Relaxed point defects in TeHf2N2 (Immm)

Each is one defect in a periodic cell, named by the atoms that it adds and removes. Nearby atoms may have rearranged, and its site needn't be the most stable one. Unless it was free, the lattice is the bulk crystal's, which may come from another functional.

N in place of one Hf atom (Hf47N49Te24, charge -3), loosely relaxed in r2SCAN:
120
Lattice="-7.9788 7.6519 0 7.9788 7.6519 0 -1.9947 1.913 -18.8159" pbc="T T T"
Te -2.64 9.567 -18.808
N -9.413 9.563 -17.17
Hf -1.832 3.977 -16.502
Hf 2.1 7.609 -16.478
Hf -1.958 7.679 -16.453
Hf -1.958 11.448 -16.453
Hf 2.101 11.519 -16.478
Hf -1.833 15.149 -16.504
Hf -6.018 7.733 -16.442
Hf -6.02 11.394 -16.441
N 0.059 4.101 -15.904
N 0.09 7.694 -15.875
N 5.984 9.562 -15.896
N 0.091 11.436 -15.875
N 0.06 15.025 -15.911
N -3.879 3.863 -15.841
N -3.944 7.646 -15.82
N 4.099 7.612 -15.844
N -3.944 11.483 -15.822
N -5.863 9.563 -15.575
N 2.134 9.564 -15.477
N -5.895 5.684 -15.422
N 2.082 5.794 -15.421
N -1.936 5.858 -15.401
N -1.926 9.564 -15.445
N -1.936 13.269 -15.402
Hf 0.095 9.565 -14.851
Hf 4.1 9.563 -14.903
Hf -3.931 5.772 -14.793
Hf 0.083 5.784 -14.793
Hf -3.991 9.565 -14.821
Hf 0.084 13.345 -14.795
Hf -3.931 13.356 -14.795
Te -3.944 3.8 -12.524
Te 0.014 3.868 -12.455
Te -3.976 7.661 -12.484
Te 0.04 7.709 -12.493
Te 4.052 7.673 -12.529
Te 0.022 11.421 -12.491
Te -3.994 11.472 -12.487
Te 0.035 15.263 -12.459
Hf -1.92 3.844 -10.273
Hf -6.027 7.636 -10.267
Hf -1.983 7.655 -10.258
Hf 2.023 7.658 -10.269
Hf -6.031 11.493 -10.266
Hf -1.987 11.469 -10.261
Hf 2.019 11.47 -10.27
Hf -1.915 15.288 -10.278
N -1.955 1.913 -9.497
N -1.973 5.75 -9.46
N 2.006 5.751 -9.469
N -5.991 9.565 -9.486
N -1.985 9.562 -9.474
N 2.018 9.564 -9.483
N -1.973 13.379 -9.475
N 2.006 13.376 -9.47
N -3.966 3.827 -9.309
N -3.98 7.649 -9.293
N 4.014 7.65 -9.312
N 0.019 7.661 -9.294
N -3.979 11.479 -9.296
N 0.018 11.466 -9.296
N 0.015 3.84 -9.22
N -7.963 7.638 -9.224
Hf 4.037 9.564 -8.561
Hf 0.013 1.912 -8.511
Hf -3.976 5.736 -8.541
Hf 4.007 5.74 -8.546
Hf 0.018 5.76 -8.511
Hf -4.005 9.564 -8.548
Hf 0.019 9.564 -8.532
Hf 0.015 13.368 -8.517
Te -5.976 5.74 -6.254
Te -1.996 9.543 -6.257
Te -5.975 9.572 -6.253
Te 2.012 9.559 -6.261
Te 5.979 9.568 -6.258
Te -1.998 13.394 -6.257
Te 2.01 5.749 -6.249
Te -1.999 5.758 -6.244
Hf -2.029 3.84 -3.953
Hf 1.966 3.833 -3.954
Hf -6.014 7.651 -3.967
Hf 1.971 7.653 -3.955
Hf 5.943 7.651 -3.975
Hf -2.029 11.466 -3.957
Hf 1.967 11.473 -3.958
Hf -2.032 7.653 -3.948
N -0.038 3.843 -3.31
N -4.023 7.652 -3.303
N -0.028 7.653 -3.307
N 3.965 7.652 -3.31
N -4.027 11.476 -3.299
N -0.038 11.462 -3.313
N 3.952 11.482 -3.3
N -0.03 15.304 -3.333
N -6.021 9.569 -2.961
N 5.947 9.57 -2.973
N -2.031 13.386 -2.971
N 1.959 13.387 -2.961
N -2.034 5.747 -2.93
N 1.964 5.744 -2.94
N -2.034 9.558 -2.933
N 1.965 9.563 -2.944
Hf -0.043 1.905 -2.288
Hf -4.035 5.745 -2.256
Hf -0.035 5.749 -2.265
Hf 3.957 5.741 -2.258
Hf -4.035 9.559 -2.257
Hf -0.035 9.557 -2.268
Hf 3.956 9.564 -2.26
Hf -0.042 13.396 -2.288
Te 7.059 7.648 -0.166
Te -3.523 3.813 -0.002
Te 0.468 3.824 -0.023
Te -4.701 7.65 -0.025
Te 3.351 7.651 -0.016
Te -3.527 11.488 -0.002
Te 0.47 11.465 -0.024

N in place of one Hf atom (Hf47N49Te24, charge -5), loosely relaxed in r2SCAN:
120
Lattice="-7.9788 7.6519 0 7.9788 7.6519 0 -1.9947 1.913 -18.8159" pbc="T T T"
Te 1.502 5.726 -18.758
Te -2.408 5.843 -18.764
Te -9.505 9.459 -18.757
Te -5.441 9.565 -18.74
Te 2.536 9.551 -18.74
Te -1.433 9.663 -18.717
Te -2.504 13.286 -18.723
Te 1.516 13.374 -18.742
Hf -1.993 3.824 -16.604
Hf -5.98 7.644 -16.521
Hf -2.012 7.622 -16.54
Hf 1.996 7.649 -16.533
Hf -5.972 11.473 -16.525
Hf -1.992 11.472 -16.501
Hf 1.987 11.47 -16.528
Hf -1.973 15.317 -16.546
N -0.004 3.824 -15.871
N 3.993 7.647 -15.855
N 3.995 11.466 -15.874
N -7.969 7.641 -15.822
N -3.996 7.647 -15.817
N -0.001 7.641 -15.849
N -3.994 11.472 -15.814
N 0.009 11.471 -15.814
N -1.995 5.726 -15.489
N 1.997 5.734 -15.473
N -5.989 9.563 -15.469
N 1.992 9.554 -15.475
N 5.985 9.562 -15.495
N 1.999 13.377 -15.469
N -2.001 9.564 -15.442
N -1.989 13.379 -15.443
Hf -3.988 5.716 -14.854
Hf -0.009 5.73 -14.859
Hf -7.983 9.571 -14.856
Hf 4 9.557 -14.863
Hf -0.008 9.545 -14.842
Hf -3.982 9.559 -14.827
Hf -3.985 13.396 -14.842
Hf -0.01 13.383 -14.829
Te -0.02 3.826 -12.532
Te -4.01 7.637 -12.517
Te -0.038 7.641 -12.529
Te 3.968 7.653 -12.533
Te -4.011 11.484 -12.51
Te -0.034 11.469 -12.516
Te 3.966 11.468 -12.542
Te -0.017 15.307 -12.521
Hf -2.023 3.834 -10.272
Hf 1.957 7.646 -10.267
Hf -6.014 7.654 -10.253
Hf -2.025 7.653 -10.256
Hf -6.011 11.48 -10.254
Hf 1.952 11.486 -10.267
Hf -2.021 15.299 -10.264
Hf -2.023 11.48 -10.25
N -2.014 5.742 -9.505
N 1.967 5.739 -9.5
N -6.015 9.568 -9.506
N -2.021 9.566 -9.5
N 1.945 9.567 -9.535
N 5.951 9.569 -9.533
N -2.015 13.392 -9.496
N 1.964 13.396 -9.502
N -0.031 3.833 -9.302
N 3.958 7.65 -9.324
N -4.016 7.656 -9.296
N -0.029 7.652 -9.296
N -4.017 11.482 -9.29
N -0.03 11.485 -9.287
N 3.958 11.49 -9.333
N -0.031 15.307 -9.292
Hf 3.942 9.572 -8.565
Hf -0.049 1.919 -8.526
Hf -4.009 5.739 -8.519
Hf -0.023 5.744 -8.507
Hf 3.97 5.748 -8.511
Hf -4.025 9.568 -8.514
Hf -0.035 9.567 -8.517
Hf -0.02 13.394 -8.501
Te -5.919 5.748 -6.286
Te -1.979 5.746 -6.278
Te 2.057 5.772 -6.287
Te -6.063 9.574 -6.31
Te -2.061 9.582 -6.284
Te 1.942 9.552 -6.305
Te 5.841 9.566 -6.339
Te -1.982 13.405 -6.274
Hf -1.84 3.719 -3.939
Hf 2.005 3.786 -3.943
Hf -1.982 7.634 -3.91
Hf -5.968 7.724 -3.943
Hf 2.083 7.652 -3.916
Hf 6.144 7.769 -3.942
Hf -1.972 11.521 -3.902
Hf 2.087 11.482 -3.92
N 0.096 4.343 -3.721
N 0.102 14.807 -3.714
N -0.865 1.922 -3.553
N -3.921 3.833 -3.3
N 0.041 7.691 -3.334
N 4.056 7.655 -3.31
N 0.054 11.445 -3.326
N -3.936 11.517 -3.251
N -3.944 7.632 -3.243
N -5.845 9.582 -3.077
N -5.877 5.674 -2.888
N -1.975 5.793 -2.893
N 2.094 5.816 -2.864
N -1.962 9.572 -2.949
N 2.031 9.564 -2.948
N -1.958 13.355 -2.874
N -1.984 1.914 -2.72
Hf 0.046 5.763 -2.355
Hf 0.076 13.381 -2.352
Hf -3.927 5.716 -2.254
Hf 4.056 5.775 -2.255
Hf -3.98 9.583 -2.288
Hf 0.041 9.565 -2.306
Hf 4.073 9.561 -2.273

N in place of one Hf atom (Hf47N49Te24, charge -2, atomic moments summing to 0.7 μB), loosely relaxed in r2SCAN:
120
Lattice="-7.9788 7.6519 0 7.9788 7.6519 0 -1.9947 1.913 -18.8159" pbc="T T T"
Te -2.639 9.561 -18.806
N -9.404 9.565 -17.176
Hf -1.845 3.976 -16.524
Hf 2.112 7.611 -16.503
Hf -6.013 7.738 -16.464
Hf -1.971 7.683 -16.476
Hf -6.014 11.392 -16.462
Hf -1.971 11.447 -16.476
Hf 2.112 11.518 -16.502
Hf -1.845 15.154 -16.526
N 0.058 4.105 -15.939
N 0.089 7.698 -15.906
N 5.981 9.565 -15.899
N 0.09 11.433 -15.905
N 0.058 15.024 -15.943
N -3.879 3.869 -15.842
N -3.947 7.648 -15.823
N 4.1 7.61 -15.843
N -3.947 11.483 -15.824
N -5.869 9.564 -15.584
N -1.933 9.565 -15.457
N 2.139 9.565 -15.494
N -5.894 5.685 -15.442
N 2.085 5.794 -15.441
N -1.942 5.861 -15.421
N -1.942 13.269 -15.422
Hf 0.081 5.786 -14.851
Hf 0.095 9.565 -14.906
Hf 4.109 9.565 -14.916
Hf 0.081 13.345 -14.852
Hf -3.933 5.775 -14.803
Hf -3.999 9.566 -14.833
Hf -3.933 13.355 -14.804
Te -3.93 3.797 -12.519
Te 0.028 3.87 -12.486
Te -3.974 7.668 -12.478
Te 0.033 7.706 -12.481
Te 4.046 7.68 -12.521
Te 0.027 11.427 -12.48
Te -3.97 11.469 -12.479
Te 0.028 15.263 -12.487
Hf -1.946 15.292 -10.252
Hf -1.946 3.84 -10.25
Hf -5.995 7.64 -10.242
Hf -1.994 7.656 -10.233
Hf 2.033 7.657 -10.244
Hf -5.995 11.49 -10.241
Hf -1.994 11.471 -10.234
Hf 2.033 11.472 -10.245
N -1.965 1.914 -9.48
N -5.967 5.73 -9.459
N -1.976 5.745 -9.451
N 2.012 5.748 -9.455
N -5.976 9.565 -9.47
N -1.985 9.564 -9.456
N 2.021 9.564 -9.467
N -1.976 13.385 -9.46
N -3.965 3.827 -9.285
N -3.977 7.649 -9.268
N 4.014 7.65 -9.286
N 0.02 7.657 -9.285
N -3.976 11.479 -9.269
N 0.02 11.47 -9.286
N 0.018 3.833 -9.243
N -7.961 7.644 -9.245
Hf 0.015 1.913 -8.505
Hf -3.974 5.736 -8.512
Hf 4.008 5.74 -8.514
Hf 0.019 5.753 -8.504
Hf -3.995 9.564 -8.514
Hf 0.02 9.563 -8.516
Hf 4.031 9.564 -8.528
Hf 0.017 13.375 -8.509
Te -1.988 1.919 -6.254
Te 2.005 9.563 -6.257
Te -1.993 13.384 -6.252
Te -5.979 5.74 -6.249
Te -1.991 5.747 -6.239
Te 2.007 5.751 -6.245
Te -5.976 9.561 -6.246
Te -1.997 9.564 -6.247
Hf -6.015 7.65 -3.961
Hf 5.944 7.649 -3.971
Hf 1.963 11.471 -3.953
Hf -2.033 3.836 -3.947
Hf 1.963 3.83 -3.949
Hf -2.032 7.652 -3.944
Hf 1.968 7.651 -3.95
Hf -2.033 11.466 -3.949
N -0.042 3.839 -3.309
N -4.025 7.651 -3.302
N -0.03 7.651 -3.304
N 3.964 7.65 -3.31
N -4.031 11.473 -3.297
N -0.041 11.463 -3.311
N 3.948 11.48 -3.298
N -0.03 15.302 -3.325
N -6.023 9.567 -2.96
N 5.947 9.565 -2.968
N -2.032 13.387 -2.966
N 1.956 13.385 -2.959
N -2.037 5.744 -2.929
N 1.961 5.742 -2.94
N -2.037 9.557 -2.931
N 1.961 9.561 -2.942
Hf -0.043 1.906 -2.286
Hf -4.038 5.745 -2.257
Hf -0.038 5.745 -2.268
Hf 3.954 5.738 -2.261
Hf -4.038 9.556 -2.257
Hf -0.038 9.557 -2.269
Hf 3.954 9.563 -2.262
Hf -0.043 13.393 -2.286
Te 7.071 7.648 -0.155
Te -3.511 3.822 -0.001
Te 0.474 3.832 -0.027
Te 3.325 7.65 -0.02
Te -4.716 7.651 -0.035
Te -3.513 11.48 0.001
Te 0.472 11.467 -0.027

N in place of one Hf atom (Hf47N49Te24, charge -4, atomic moments summing to 0.7 μB), loosely relaxed in r2SCAN:
120
Lattice="-7.9788 7.6519 0 7.9788 7.6519 0 -1.9947 1.913 -18.8159" pbc="T T T"
Te 1.48 5.728 -18.763
Te -2.427 5.858 -18.753
Te 2.558 9.569 -18.766
Te 1.507 13.379 -18.759
Te -9.488 9.452 -18.742
Te -5.418 9.574 -18.742
Te -1.413 9.654 -18.716
Te -2.512 13.294 -18.728
Hf -1.993 3.829 -16.592
Hf -2.017 7.626 -16.529
Hf 1.992 7.649 -16.535
Hf -5.982 7.654 -16.518
Hf -5.975 11.48 -16.524
Hf -1.994 11.479 -16.494
Hf 1.986 11.48 -16.528
Hf -1.971 15.328 -16.538
N -3.986 3.822 -15.875
N -0.004 3.832 -15.867
N -0.003 7.647 -15.85
N 3.99 7.654 -15.864
N -7.968 7.647 -15.819
N -4.001 7.654 -15.81
N -3.998 11.48 -15.817
N 0.007 11.478 -15.819
N -1.995 1.917 -15.489
N -1.998 5.732 -15.48
N 1.995 5.744 -15.482
N -5.99 9.571 -15.474
N 1.989 9.559 -15.49
N 1.996 13.384 -15.477
N -2.004 9.571 -15.444
N -1.991 13.385 -15.446
Hf -0.011 5.739 -14.856
Hf -7.982 9.578 -14.851
Hf 3.994 9.564 -14.866
Hf -3.994 5.722 -14.848
Hf -3.986 9.568 -14.823
Hf -0.009 9.554 -14.843
Hf -3.987 13.406 -14.844
Hf -0.01 13.389 -14.828
Te -0.02 3.839 -12.537
Te -4.013 7.636 -12.51
Te -0.041 7.639 -12.527
Te 3.962 7.656 -12.541
Te -4.015 11.49 -12.509
Te -0.042 11.475 -12.516
Te 3.955 11.477 -12.549
Te -0.019 15.306 -12.523
Hf -2.027 3.839 -10.281
Hf 1.95 7.642 -10.276
Hf -6.019 7.654 -10.251
Hf -6.016 11.474 -10.255
Hf 1.947 11.485 -10.274
Hf -2.024 15.289 -10.275
Hf -2.031 7.652 -10.243
Hf -2.029 11.478 -10.24
N 5.943 9.565 -9.567
N -2.021 5.741 -9.488
N 1.961 5.736 -9.497
N -6.022 9.565 -9.497
N -2.03 9.564 -9.481
N 1.937 9.564 -9.543
N -2.021 13.388 -9.48
N 1.96 13.393 -9.496
N -0.038 3.83 -9.307
N -0.033 7.647 -9.294
N 3.949 7.641 -9.341
N -4.025 7.652 -9.283
N -4.026 11.478 -9.283
N -0.033 11.481 -9.286
N 3.95 11.49 -9.346
N -0.038 15.302 -9.295
Hf 3.936 9.566 -8.588
Hf -0.069 1.916 -8.533
Hf -4.021 5.732 -8.518
Hf -0.019 5.739 -8.509
Hf 3.957 5.745 -8.516
Hf -4.039 9.565 -8.503
Hf -0.033 9.563 -8.518
Hf -0.016 13.391 -8.503
Te 5.791 9.561 -6.392
Te -5.918 5.731 -6.276
Te -1.964 5.775 -6.269
Te 2.063 5.769 -6.278
Te -6.09 9.562 -6.292
Te -2.074 9.564 -6.272
Te 1.934 9.555 -6.305
Te -1.969 13.374 -6.267
Hf -1.847 3.861 -3.988
Hf 6.137 7.615 -3.993
N -0.999 1.912 -3.874
Hf 2.006 3.782 -3.928
Hf 2.095 7.645 -3.915
Hf -5.966 7.718 -3.93
Hf -1.962 7.66 -3.899
Hf -1.956 11.487 -3.894
Hf 2.099 11.481 -3.916
N 0.105 14.878 -3.569
N 0.099 4.249 -3.55
N -3.886 3.825 -3.301
N 0.064 7.701 -3.327
N 4.088 7.653 -3.317
N 0.077 11.434 -3.323
N -3.937 7.635 -3.239
N -3.93 11.504 -3.245
N -5.849 9.574 -3.058
N -1.913 1.909 -2.877
N -5.865 5.662 -2.885
N -1.952 5.807 -2.89
N 2.103 5.82 -2.869
N -1.946 9.569 -2.914
N 2.089 9.562 -2.913
N -1.942 13.335 -2.873
Hf 0.064 5.778 -2.296
Hf -3.982 9.578 -2.271
Hf 0.069 9.566 -2.291
Hf 4.103 9.558 -2.289
Hf 0.093 13.363 -2.3
Hf -3.919 5.737 -2.245
Hf 4.061 5.751 -2.247

Te in place of one N atom (Hf48N47Te25, charge +1), loosely relaxed in r2SCAN:
120
Lattice="-7.9788 7.6519 0 7.9788 7.6519 0 -1.9947 1.913 -18.8159" pbc="T T T"
Te -2.592 9.561 -18.797
Te -1.409 13.384 -18.809
Hf -2.023 3.851 -16.553
Hf -5.969 7.68 -16.603
Hf 2.002 7.669 -16.564
Hf -5.971 11.512 -16.589
Hf -1.995 15.322 -16.576
Hf -2.02 7.67 -16.544
Hf -1.987 11.492 -16.535
Hf 1.994 11.472 -16.549
N -0.002 3.872 -15.913
N -7.973 7.689 -15.943
N -4.005 7.67 -15.857
N -0.01 7.686 -15.884
N 3.99 7.667 -15.898
N -3.982 11.49 -15.886
N 3.981 11.478 -15.853
N 0.01 11.481 -15.827
N -5.982 5.75 -15.605
N -5.969 9.609 -15.602
N -1.995 1.933 -15.534
N -2.012 5.758 -15.523
N 1.985 5.764 -15.549
N -1.997 9.575 -15.507
N 2.004 9.56 -15.51
N -1.99 13.415 -15.542
Hf -4.007 5.744 -14.87
Hf 0.001 5.765 -14.882
Hf 0.001 9.538 -14.877
Hf -7.967 9.63 -14.944
Hf -3.999 9.591 -14.874
Hf -3.992 13.416 -14.888
Hf 0.027 13.442 -14.927
Hf 3.992 9.542 -14.843
Te -7.266 7.772 -12.853
Te -0.074 3.933 -12.583
Te 4.064 7.487 -12.576
Te 3.828 11.509 -12.558
Te -3.688 7.61 -12.519
Te 0.13 7.828 -12.515
Te -4.074 11.416 -12.546
Te -0.183 11.835 -12.387
Hf -1.212 14.503 -10.966
Hf -1.988 4.077 -10.335
Hf -5.767 7.592 -10.305
Hf -5.978 11.449 -10.305
Hf -1.927 7.717 -10.2
Te 5.654 9.098 -10.243
Hf -2.107 11.464 -10.213
Hf 2.03 11.554 -10.236
Hf 1.923 7.664 -10.117
N 0.151 15.122 -9.554
N 1.91 5.666 -9.54
N -5.976 9.499 -9.54
N 1.884 9.681 -9.472
N -2.102 13.409 -9.548
N -5.875 5.742 -9.358
N -1.932 5.826 -9.425
N -1.987 9.593 -9.398
N -0.081 3.746 -9.285
N -3.91 7.657 -9.251
N -4.054 11.443 -9.296
N -3.918 3.852 -9.238
N 0.025 7.675 -9.151
N -0.036 11.568 -9.225
N 3.52 7.667 -8.819
Hf -7.877 9.46 -8.652
Hf 0.042 5.698 -8.482
Hf 3.946 5.76 -8.491
Hf -4.013 9.56 -8.472
Hf -0.047 9.639 -8.459
Hf -3.925 5.738 -8.423
Hf 0.106 13.381 -8.405
Hf 3.645 9.588 -8.323
Te -6.101 9.525 -6.303
Te 5.94 9.567 -6.343
Te -1.949 13.381 -6.281
Te -5.891 5.71 -6.189
Te -1.909 5.742 -6.218
Te 2.033 5.711 -6.224
Te -2.106 9.566 -6.217
Te 1.76 9.565 -6.137
Hf -2.012 3.813 -3.97
Hf 1.971 3.832 -3.95
Hf 5.961 7.657 -3.988
Hf -6.002 7.637 -3.941
Hf -2.01 7.644 -3.935
Hf 1.965 7.633 -3.918
Hf -2.012 11.475 -3.947
Hf 1.967 11.478 -3.898
N -0.028 3.821 -3.299
N -4.001 7.644 -3.298
N -0.018 7.643 -3.264
N 3.976 7.648 -3.306
N -4.014 11.479 -3.304
N -0.034 11.478 -3.263
N 3.969 11.473 -3.295
N -0.021 15.298 -3.314
N -6.004 9.558 -2.963
N 5.968 9.556 -2.977
N -2.017 13.398 -2.962
N -2.013 5.726 -2.938
N 1.972 5.725 -2.925
N -2.013 9.562 -2.933
N 1.975 9.555 -2.906
N 1.97 13.394 -2.909
Hf -0.021 1.905 -2.288
Hf -3.998 5.73 -2.264
Hf -0.028 5.721 -2.256
Hf 3.982 5.735 -2.278
Hf -4.012 9.56 -2.282
Hf 3.979 9.557 -2.276
Hf -0.034 13.402 -2.263
Hf -0.026 9.56 -2.246
Te -3.393 3.82 -0.017
Te 0.576 3.825 -0.002
Te -4.59 7.678 -0.031
Te 3.396 7.667 0.001
Te 7.379 7.672 -0.013
Te -3.401 11.505 -0.024

Te in place of one Hf atom (Hf47N48Te25, charge -2), loosely relaxed in r2SCAN:
120
Lattice="-7.9788 7.6519 0 7.9788 7.6519 0 -1.9947 1.913 -18.8159" pbc="T T T"
Te -5.442 5.704 -18.804
Te -1.456 5.708 -18.812
Te -6.521 9.543 -18.81
Te -2.531 9.544 -18.811
Te 1.452 9.544 -18.799
Te -5.443 13.358 -18.803
Hf -1.999 3.811 -16.537
Hf -5.974 7.637 -16.534
Hf -1.996 7.638 -16.524
Hf 1.995 7.639 -16.521
Hf -5.981 11.463 -16.533
Hf -1.992 11.464 -16.527
Hf 1.99 11.463 -16.523
Hf -2.005 15.291 -16.537
N -0.001 3.813 -15.898
N -3.986 7.64 -15.867
N -0.001 7.64 -15.864
N 3.985 7.642 -15.869
N -3.987 11.464 -15.874
N -0.002 11.46 -15.863
N 3.986 11.464 -15.874
N -0.001 15.287 -15.907
N -2.001 5.721 -15.511
N 1.991 5.722 -15.508
N 5.982 9.55 -15.518
N -5.975 9.55 -15.515
N -1.989 9.551 -15.504
N 1.996 9.551 -15.499
N -2.001 13.379 -15.515
N 1.991 13.379 -15.509
Hf -0.001 5.714 -14.851
Hf -7.98 9.545 -14.872
Hf -0.001 13.39 -14.853
Hf -3.99 5.716 -14.839
Hf -3.986 9.561 -14.838
Hf -0.002 9.55 -14.834
Hf 3.985 9.561 -14.837
Hf -3.988 13.369 -14.841
Te -4.006 3.842 -12.554
Te 0 3.784 -12.611
Te -3.946 7.647 -12.577
Te -0.002 7.624 -12.563
Te 3.95 7.649 -12.579
Te -7.98 7.66 -12.618
Te -3.97 11.491 -12.557
Te 0.003 11.486 -12.553
Hf -1.9 3.842 -10.266
Hf -1.965 7.658 -10.261
Hf 1.967 7.66 -10.262
Hf -5.934 7.777 -10.348
Hf -6.075 11.496 -10.269
Hf -2.042 15.43 -10.347
Hf -1.958 11.614 -10.236
Hf 1.961 11.614 -10.234
N -7.975 7.789 -9.554
N -5.723 9.628 -9.622
N -1.923 9.636 -9.605
N 1.924 9.636 -9.602
N 5.728 9.626 -9.613
N 0.002 3.957 -9.495
N -2.015 5.765 -9.451
N 2.017 5.767 -9.453
N -5.999 5.897 -9.471
N -1.976 13.55 -9.471
N -4.101 3.933 -9.296
N -3.902 7.688 -9.347
N 0.001 7.671 -9.3
N 3.904 7.689 -9.349
N -3.875 11.587 -9.298
N 0.001 11.616 -9.244
Hf 0.002 5.721 -8.552
Hf -3.908 9.634 -8.649
Hf 0 9.631 -8.605
Hf 3.909 9.633 -8.645
Hf -3.982 5.804 -8.533
Hf 3.984 5.805 -8.534
Hf 0.001 13.594 -8.541
Te -7.982 8.905 -7.728
Te -1.942 9.538 -6.274
Te 1.937 9.532 -6.27
Te -1.973 5.684 -6.235
Te 1.977 5.683 -6.236
Te -2.003 13.364 -6.219
Te 2.002 13.364 -6.221
Te -5.575 9.519 -6.143
Te 5.569 9.521 -6.136
Hf -1.992 7.61 -3.971
Hf 1.99 7.609 -3.968
Hf -1.996 11.452 -3.966
Hf 1.995 11.451 -3.966
Hf -2.001 3.805 -3.945
Hf 2 3.805 -3.946
Hf -5.969 7.595 -3.946
Hf 5.966 7.596 -3.943
N -0.005 3.8 -3.286
N -3.976 7.607 -3.277
N 0.003 7.613 -3.3
N 3.983 7.607 -3.27
N -3.993 11.45 -3.276
N -0.005 11.447 -3.299
N 3.98 11.449 -3.276
N 0.004 15.256 -3.292
N -1.996 9.528 -2.951
N 1.994 9.527 -2.95
N -1.995 5.707 -2.922
N 1.993 5.707 -2.92
N -5.985 9.529 -2.937
N 5.985 9.529 -2.934
N -1.999 13.348 -2.911
N 1.998 13.349 -2.915
Hf 0 1.872 -2.282
Hf -3.988 5.703 -2.254
Hf -0.001 5.705 -2.264
Hf 3.985 5.701 -2.252
Hf -3.986 9.528 -2.277
Hf -0.001 9.533 -2.289
Hf 3.985 9.529 -2.275
Hf 0 13.355 -2.267
Te 7.435 7.626 0.002
Te 0.538 11.434 0.001

Te in place of one Hf atom (Hf47N48Te25, charge -4), loosely relaxed in r2SCAN:
120
Lattice="-7.9788 7.6519 0 7.9788 7.6519 0 -1.9947 1.913 -18.8159" pbc="T T T"
Te -5.478 5.736 -18.784
Te -1.49 5.758 -18.797
Te -6.47 9.578 -18.799
Te -2.482 9.561 -18.803
Te 1.492 9.576 -18.779
Te 5.494 9.553 -18.813
Te -5.465 13.4 -18.776
Hf -1.996 3.828 -16.531
Hf -5.963 7.647 -16.539
Hf -1.995 7.653 -16.513
Hf 1.996 7.651 -16.503
Hf -5.981 11.483 -16.522
Hf -1.994 11.47 -16.526
Hf 1.995 11.473 -16.512
Hf -2.014 15.303 -16.546
N -0.001 15.3 -15.96
N -0.001 3.832 -15.908
N -3.981 7.654 -15.863
N -0.001 7.653 -15.857
N 3.984 7.655 -15.862
N -3.986 11.475 -15.87
N -0.001 11.464 -15.879
N 3.99 11.472 -15.869
N -5.983 5.741 -15.512
N -2.001 5.735 -15.503
N 1.994 5.736 -15.489
N -5.972 9.563 -15.518
N -1.992 9.565 -15.493
N 1.998 9.564 -15.48
N 5.979 9.56 -15.525
N -2.004 13.392 -15.529
Hf -7.98 9.541 -14.897
Hf -0.002 13.409 -14.88
Hf -3.989 5.727 -14.837
Hf -0.002 5.731 -14.845
Hf -3.988 9.576 -14.833
Hf -0.003 9.569 -14.825
Hf 3.989 9.568 -14.825
Hf -3.983 13.384 -14.832
Te -7.969 7.643 -12.685
Te 0.007 3.783 -12.633
Te -3.915 7.639 -12.573
Te 3.961 7.633 -12.559
Te -3.981 11.489 -12.562
Te -0.001 11.506 -12.568
Te 3.965 11.497 -12.566
Te 0.01 7.633 -12.548
Hf -5.911 7.698 -10.359
Hf -1.894 3.83 -10.299
Hf -6.099 11.442 -10.272
Hf -2.008 15.363 -10.3
Hf -1.975 7.608 -10.216
Hf 1.993 7.597 -10.213
Hf -1.984 11.53 -10.228
Hf 1.987 11.544 -10.224
N -7.941 7.621 -9.848
N 5.614 9.619 -9.838
N -5.683 9.573 -9.728
N -1.935 9.566 -9.564
N 1.948 9.57 -9.582
N -0.01 3.88 -9.486
N -5.973 5.808 -9.473
N -2 13.436 -9.481
N -2.006 5.716 -9.416
N 2.012 5.693 -9.431
N -3.895 7.628 -9.294
N 0.012 7.602 -9.272
N 3.899 7.622 -9.271
N -3.884 11.519 -9.285
N 0.007 11.521 -9.28
N 3.873 11.547 -9.273
Hf -3.953 9.584 -8.621
Hf 0.006 9.573 -8.585
Hf 3.946 9.592 -8.646
Hf 0.001 13.512 -8.6
Hf -3.992 5.75 -8.491
Hf 0.004 5.659 -8.526
Hf 4.002 5.735 -8.501
Te -8.163 8.546 -7.929
Te -1.899 9.555 -6.271
Te 1.878 9.578 -6.263
Te -5.971 5.746 -6.207
Te -1.951 5.703 -6.213
Te 1.973 5.707 -6.214
Te -2.011 13.372 -6.198
Te -5.6 9.616 -6.094
Te 5.536 9.627 -6.072
Hf -1.989 7.649 -3.973
Hf 1.993 7.648 -3.971
Hf -5.958 7.691 -3.966
Hf 5.954 7.678 -3.959
Hf -2.002 11.496 -3.965
Hf 2.002 11.497 -3.967
Hf -2.02 3.82 -3.929
Hf 2.028 3.807 -3.942
N -0.001 3.828 -3.289
N 0.006 7.649 -3.303
N 3.978 7.65 -3.255
N -7.976 7.668 -3.307
N -3.969 7.654 -3.272
N -0.002 11.491 -3.305
N -4.009 3.845 -3.231
N -3.977 11.494 -3.227
N -2.004 1.921 -2.874
N 2 5.748 -2.911
N -5.981 5.756 -2.929
N -1.997 5.752 -2.905
N -5.973 9.572 -2.872
N -1.988 9.562 -2.943
N 1.992 9.562 -2.946
N -1.997 13.402 -2.917
Hf 0 1.918 -2.283
Hf 0.005 5.732 -2.29
Hf 3.99 5.75 -2.255
Hf -3.993 5.757 -2.263
Hf -3.97 9.565 -2.27
Hf 0.002 9.576 -2.307
Hf 3.973 9.568 -2.271
Hf 0.003 13.414 -2.303
Te 0.504 11.471 -0.004
